Relaxed surfaces of HgBiAs (C2/m)

Miller indices refer to the conventional cell with roughly a = 6.1 Å, b = 6.1 Å, c = 8.8 Å, beta = 91.1°. A slab's termination, or an adsorbate's site, needn't be the most stable one. Unless it was free, the lattice is the bulk crystal's, which may come from another functional.

A (001) slab (4 As, 4 Bi and 4 Hg atoms), relaxed in r2SCAN+rVV10 with the first 4 atoms held:
12
Lattice="4.2309 0 0 -0.0451 4.2306 0 0 0 29.4322" pbc="T T F"
As 3.001 1.217 13.277
Bi 0.728 3.466 13.344
Hg 2.953 1.264 16.088
Hg 0.816 3.379 16.453
Hg 2.404 1.807 7.253
Hg 0.294 3.895 7.417
Bi 2.828 1.388 10.431
As 0.884 3.312 10.47
Bi 2.991 1.226 19.298
As 1.025 3.172 19.316
As 3.152 1.067 22.089
Bi 0.814 3.381 22.107

A (001) slab (8 As, 8 Bi and 8 Hg atoms), relaxed in r2SCAN+rVV10 with the first 12 atoms held:
24
Lattice="4.2309 0 0 0.0901 8.4612 0 0 0 32.1766" pbc="T T F"
As 1.23 1.217 13.277
Bi 3.503 3.466 13.344
As 1.275 5.447 13.277
Bi 3.548 7.696 13.344
Hg 1.278 1.264 16.088
Hg 1.323 5.495 16.088
Hg 3.415 3.379 16.453
Hg 3.46 7.61 16.453
Bi 1.19 1.178 19.197
Bi 1.235 5.408 19.197
As 3.463 3.427 19.264
As 3.508 7.657 19.264
Hg 3.448 0.575 7.51
Hg 1.245 3.228 7.51
Hg 3.426 5.698 7.545
Bi 1.417 1.416 10.444
Bi 1.465 5.644 10.427
As 3.378 3.346 10.531
As 3.425 7.568 10.556
As 1.323 1.31 21.981
As 1.36 5.532 22.007
Bi 3.254 3.263 22.084
Bi 3.298 7.472 22.076
Hg 3.655 1.062 24.845

A (110) slab (8 As, 8 Bi and 8 Hg atoms), relaxed in r2SCAN+rVV10 with the first 12 atoms held:
24
Lattice="4.2309 0 0 0.1043 8.8589 0 0 0 29.271" pbc="T T F"
As 1.035 5.779 11.475
Hg 1.083 8.59 11.46
Bi 0.892 2.839 11.583
Bi 3.263 5.823 13.458
Hg 3.071 0.071 13.58
As 3.119 2.883 13.566
As 0.99 5.729 15.705
Hg 1.038 8.541 15.691
Bi 0.847 2.79 15.813
Bi 3.218 5.773 17.688
Hg 3.026 0.022 17.811
As 3.074 2.834 17.796
Hg 1.142 8.845 6.879
As 1.067 5.999 7.196
Bi 1.071 3.205 7.329
Bi 3.228 6.205 9.046
Hg 3.158 0.233 9.115
As 3.219 2.864 9.134
As 0.891 5.749 20.137
Bi 0.882 2.408 20.225
Hg 0.952 8.379 20.156
Bi 3.039 5.408 21.942
As 3.042 2.613 22.075
Hg 3.072 8.626 22.392
